Relaxed structures from a DFT study of H2S adsorbed on dried amorphous SiO2, with strained, exposed Si and 1.4 free OH per nm²

They can include metastable forms and reference structures, such as a clean host or a free molecule. Learned potentials proposed many of the starting structures, and made any amorphous part.

A slab (H10O58SSi29), relaxed in r2SCAN+rVV10 with the first 34 atoms held:
98
Lattice="12.0481 0 0 -0.1842 12.0409 0 0 0 27" pbc="T T F"
H 6.495 8.504 5
H 1.397 2.37 5.221
H 5.891 4.253 5.189
H 11.44 11.547 5.236
O 0.269 11.591 5.618
O 0.771 2.226 5.933
O 8.161 3.645 6.092
H 10.633 4.226 6.212
Si 6.606 3.958 6.436
Si 6.571 8.685 6.449
Si 0.771 0.764 6.654
O 7.192 10.182 6.744
H 2.94 4.14 6.884
Si 9.444 3.98 7.027
O 5.941 2.668 7.147
O 7.549 7.546 7.092
O 5.076 8.57 7.086
O 2.237 0.405 7.21
O 6.488 5.182 7.481
O 9.145 0.083 7.704
O 11.695 0.874 7.784
O 9.067 5.368 7.81
O 3.884 10.753 7.875
O 9.703 2.679 7.951
Si 7.654 6.183 7.968
Si 7.948 10.878 8
Si 3.326 0.06 8.346
Si 10.2 1.178 8.301
Si 4.285 9.267 8.312
O 8.806 9.659 8.647
O 2.967 8.441 8.835
O 6.863 11.426 9.101
O 5.329 9.28 9.562
O 2.308 11.819 9.685
Si 2.995 4.282 8.362
O 3.076 5.875 8.53
Si 5.356 2.494 8.63
O 4.486 1.139 8.655
O 4.357 3.691 9.016
O 1.767 3.617 9.214
O 7.376 6.418 9.544
O 6.665 2.601 9.568
Si 2.871 7.037 9.605
O 10.413 1.046 9.88
Si 9.157 9.516 10.248
O 1.42 6.789 10.287
O 10.628 10.081 10.579
O 9.193 3.199 10.681
O 4.111 7.117 10.661
Si 7.105 11.611 10.689
Si 7.716 2.531 10.771
Si 1.373 3.29 10.767
O 9.024 7.993 10.773
O 11.82 3.091 10.875
O 8.079 0.957 10.973
Si 10.475 2.213 10.999
Si 7.733 7.031 10.994
Si 5.048 8.425 10.954
O 8.055 10.373 11.081
Si 2.039 0.276 11.165
O 2.109 1.914 11.249
O 6.466 7.909 11.522
O 0.326 11.877 11.472
O 1.764 4.601 11.683
O 5.829 11.808 11.673
Si 1.202 6.142 11.762
Si 11.351 10.687 11.904
O 4.289 9.366 12.017
O 7.016 3.102 12.084
O 8.049 5.914 12.117
O 11.723 6.109 12.323
O 2.828 11.625 12.269
O 10.371 1.478 12.419
O 0.26 9.502 12.479
O 1.945 7.255 12.713
Si 3.605 10.418 13.036
O 10.193 11.162 12.961
Si 6.275 0.036 13.298
Si 9.381 0.479 13.343
Si 1.198 8.549 13.394
O 7.701 11.684 13.469
Si 7.377 2.731 13.624
Si 8.195 5.726 13.734
O 6.173 1.582 13.886
Si 11.368 6.351 13.914
O 2.452 9.541 13.874
O 4.85 11.138 13.889
O 8.705 1.908 14.014
O 9.761 6.119 14.082
O 7.674 4.238 14.227
O 0.049 7.785 14.338
H 7.287 7.669 14.365
O 7.226 6.73 14.554
H 11.742 4.375 14.846
O 0.073 5.256 14.854
H 11.59 0.126 15.214
S 10.287 0.115 15.542
H 10.298 1.374 16.015

A slab (H10O58SSi29), relaxed in r2SCAN+rVV10 with the first 34 atoms held:
98
Lattice="12.0481 0 0 -0.1842 12.0409 0 0 0 27" pbc="T T F"
H 6.495 8.504 5
H 1.397 2.37 5.221
H 5.891 4.253 5.189
H 11.44 11.547 5.236
O 0.269 11.591 5.618
O 0.771 2.226 5.933
O 8.161 3.645 6.092
H 10.633 4.226 6.212
Si 6.606 3.958 6.436
Si 6.571 8.685 6.449
Si 0.771 0.764 6.654
O 7.192 10.182 6.744
H 2.94 4.14 6.884
Si 9.444 3.98 7.027
O 5.941 2.668 7.147
O 7.549 7.546 7.092
O 5.076 8.57 7.086
O 2.237 0.405 7.21
O 6.488 5.182 7.481
O 9.145 0.083 7.704
O 11.695 0.874 7.784
O 9.067 5.368 7.81
O 3.884 10.753 7.875
O 9.703 2.679 7.951
Si 7.654 6.183 7.968
Si 7.948 10.878 8
Si 3.326 0.06 8.346
Si 10.2 1.178 8.301
Si 4.285 9.267 8.312
O 8.806 9.659 8.647
O 2.967 8.441 8.835
O 6.863 11.426 9.101
O 5.329 9.28 9.562
O 2.308 11.819 9.685
Si 2.996 4.281 8.362
O 3.076 5.875 8.53
Si 5.356 2.494 8.63
O 4.486 1.139 8.655
O 4.357 3.691 9.016
O 1.767 3.617 9.214
O 7.376 6.418 9.544
O 6.665 2.601 9.568
Si 2.871 7.037 9.605
O 10.413 1.046 9.88
Si 9.157 9.516 10.248
O 1.42 6.789 10.286
O 10.629 10.08 10.578
O 9.192 3.199 10.681
O 4.111 7.117 10.661
Si 7.106 11.611 10.689
Si 7.715 2.531 10.771
Si 1.373 3.29 10.767
O 9.024 7.993 10.773
O 11.82 3.091 10.875
O 8.079 0.957 10.974
Si 10.474 2.213 10.999
Si 7.733 7.031 10.994
Si 5.047 8.425 10.954
O 8.056 10.374 11.081
Si 2.039 0.276 11.166
O 2.109 1.914 11.25
O 6.466 7.91 11.522
O 0.326 11.877 11.472
O 1.764 4.6 11.684
O 5.829 11.807 11.674
Si 1.202 6.142 11.761
Si 11.351 10.687 11.904
O 4.289 9.366 12.017
O 7.016 3.102 12.085
O 8.048 5.915 12.118
O 11.723 6.109 12.322
O 2.828 11.625 12.269
O 10.371 1.479 12.418
O 0.26 9.502 12.48
O 1.945 7.255 12.712
Si 3.605 10.417 13.036
O 10.192 11.162 12.96
Si 6.276 0.035 13.299
Si 9.382 0.479 13.342
Si 1.198 8.548 13.394
O 7.702 11.683 13.47
Si 7.377 2.732 13.624
Si 8.196 5.726 13.735
O 6.173 1.582 13.886
Si 11.369 6.35 13.913
O 2.452 9.54 13.875
O 4.85 11.137 13.889
O 8.705 1.908 14.014
O 9.762 6.118 14.083
O 7.674 4.238 14.227
O 0.049 7.784 14.338
H 7.29 7.67 14.365
O 7.229 6.732 14.556
H 11.756 4.369 14.832
O 0.077 5.254 14.851
H 11.595 0.108 15.21
S 10.293 0.132 15.542
H 10.333 1.401 15.985

A slab (H10O58SSi29), relaxed in r2SCAN+rVV10 with the first 34 atoms held:
98
Lattice="12.0481 0 0 -0.1842 12.0409 0 0 0 27" pbc="T T F"
H 6.495 8.504 5
H 1.397 2.37 5.221
H 5.891 4.253 5.189
H 11.44 11.547 5.236
O 0.269 11.591 5.618
O 0.771 2.226 5.933
O 8.161 3.645 6.092
H 10.633 4.226 6.212
Si 6.606 3.958 6.436
Si 6.571 8.685 6.449
Si 0.771 0.764 6.654
O 7.192 10.182 6.744
H 2.94 4.14 6.884
Si 9.444 3.98 7.027
O 5.941 2.668 7.147
O 7.549 7.546 7.092
O 5.076 8.57 7.086
O 2.237 0.405 7.21
O 6.488 5.182 7.481
O 9.145 0.083 7.704
O 11.695 0.874 7.784
O 9.067 5.368 7.81
O 3.884 10.753 7.875
O 9.703 2.679 7.951
Si 7.654 6.183 7.968
Si 7.948 10.878 8
Si 3.326 0.06 8.346
Si 10.2 1.178 8.301
Si 4.285 9.267 8.312
O 8.806 9.659 8.647
O 2.967 8.441 8.835
O 6.863 11.426 9.101
O 5.329 9.28 9.562
O 2.308 11.819 9.685
Si 3.07 4.284 8.359
O 3.151 5.878 8.516
O 4.478 1.135 8.64
Si 5.38 2.455 8.632
O 4.434 3.69 9.03
O 1.842 3.62 9.198
O 7.367 6.403 9.545
O 6.701 2.365 9.57
Si 2.871 7.028 9.589
O 10.385 1.061 9.876
O 1.399 6.752 10.213
Si 9.112 9.484 10.256
O 9.146 3.203 10.593
O 10.555 10.097 10.613
O 11.815 3.183 10.721
Si 1.382 3.319 10.733
O 4.083 7.116 10.671
Si 7.045 11.566 10.705
Si 7.721 2.483 10.789
O 8.996 7.964 10.779
Si 10.493 2.301 10.921
Si 7.699 7.003 11.013
Si 5.022 8.422 10.958
Si 1.986 0.282 11.149
O 7.967 10.31 11.078
O 8.152 0.875 11.182
O 2.052 1.92 11.236
O 0.264 11.893 11.422
O 6.434 7.893 11.516
O 5.733 11.874 11.599
O 1.753 4.621 11.664
Si 1.153 6.154 11.708
Si 11.259 10.762 11.922
O 4.243 9.378 11.992
O 6.974 3.073 12.052
O 7.999 5.878 12.129
O 10.364 1.626 12.348
O 11.676 6.085 12.265
O 2.745 11.614 12.257
O 1.845 7.326 12.622
O 0.104 9.59 12.6
Si 9.15 0.574 12.925
O 10.04 11.324 12.884
Si 3.521 10.402 13.017
Si 6.158 0.043 13.261
Si 1.095 8.569 13.389
O 7.563 11.658 13.38
Si 7.3 2.708 13.613
Si 8.166 5.691 13.754
O 2.377 9.527 13.849
O 4.756 11.144 13.85
O 6.076 1.589 13.857
O 8.629 1.832 13.895
Si 11.346 6.274 13.874
O 9.753 6.015 14.068
O 7.611 4.194 14.211
O -0.018 7.732 14.308
O 7.262 6.725 14.582
H 8.453 10.088 14.568
O 0.113 5.194 14.765
H 11.783 4.319 14.867
H 7.694 7.537 14.906
H 10.032 9.03 15
S 8.876 9.345 15.61

A slab (H10O58SSi29), relaxed in r2SCAN+rVV10 with the first 34 atoms held:
98
Lattice="12.0481 0 0 -0.1842 12.0409 0 0 0 27" pbc="T T F"
H 6.495 8.504 5
H 1.397 2.37 5.221
H 5.891 4.253 5.189
H 11.44 11.547 5.236
O 0.269 11.591 5.618
O 0.771 2.226 5.933
O 8.161 3.645 6.092
H 10.633 4.226 6.212
Si 6.606 3.958 6.436
Si 6.571 8.685 6.449
Si 0.771 0.764 6.654
O 7.192 10.182 6.744
H 2.94 4.14 6.884
Si 9.444 3.98 7.027
O 5.941 2.668 7.147
O 7.549 7.546 7.092
O 5.076 8.57 7.086
O 2.237 0.405 7.21
O 6.488 5.182 7.481
O 9.145 0.083 7.704
O 11.695 0.874 7.784
O 9.067 5.368 7.81
O 3.884 10.753 7.875
O 9.703 2.679 7.951
Si 7.654 6.183 7.968
Si 7.948 10.878 8
Si 3.326 0.06 8.346
Si 10.2 1.178 8.301
Si 4.285 9.267 8.312
O 8.806 9.659 8.647
O 2.967 8.441 8.835
O 6.863 11.426 9.101
O 5.329 9.28 9.562
O 2.308 11.819 9.685
Si 2.99 4.294 8.355
O 3.075 5.886 8.522
Si 5.345 2.5 8.632
O 4.482 1.142 8.65
O 4.348 3.699 9.007
O 1.759 3.636 9.205
O 6.61 2.609 9.63
O 7.396 6.403 9.553
Si 2.864 7.04 9.605
O 10.453 1.071 9.87
O 1.407 6.793 10.275
Si 9.112 9.518 10.272
O 9.169 3.235 10.555
O 4.096 7.12 10.667
O 10.534 10.155 10.704
Si 7.069 11.614 10.685
Si 7.732 2.511 10.762
Si 1.376 3.321 10.762
O 9.016 7.991 10.788
O 8.117 0.929 10.907
Si 10.465 2.294 10.922
O 11.815 3.158 10.861
Si 7.735 7.005 11.018
Si 5.048 8.419 10.956
O 7.964 10.336 11.085
Si 2.03 0.292 11.162
O 2.093 1.931 11.232
O 6.455 7.877 11.517
O 0.311 11.911 11.487
O 5.787 11.905 11.642
O 1.782 4.625 11.678
Si 1.202 6.163 11.761
O 4.3 9.384 12.007
Si 11.334 10.757 11.987
O 8.059 5.891 12.148
O 7.178 2.99 12.172
O 10.25 1.589 12.34
O 11.734 6.107 12.341
O 2.817 11.633 12.258
O 0.206 9.557 12.565
O 1.928 7.306 12.687
Si 3.599 10.427 13.025
O 10.227 11.317 13.105
Si 9.31 0.528 13.194
Si 6.248 0.067 13.278
O 7.683 11.698 13.33
Si 1.186 8.576 13.418
Si 7.498 2.658 13.732
Si 8.235 5.699 13.773
Si 11.397 6.338 13.939
O 2.454 9.556 13.868
O 4.843 11.161 13.866
O 6.234 1.571 13.966
O 9.792 6.128 14.109
O 8.794 1.76 14.195
O 7.809 4.172 14.267
O 0.064 7.781 14.361
H 9.307 9.717 14.445
O 7.245 6.656 14.599
H 7.556 7.55 14.823
O 0.114 5.253 14.869
H 11.758 4.389 14.973
S 8.617 9.457 15.57
H 9.62 8.725 16.084
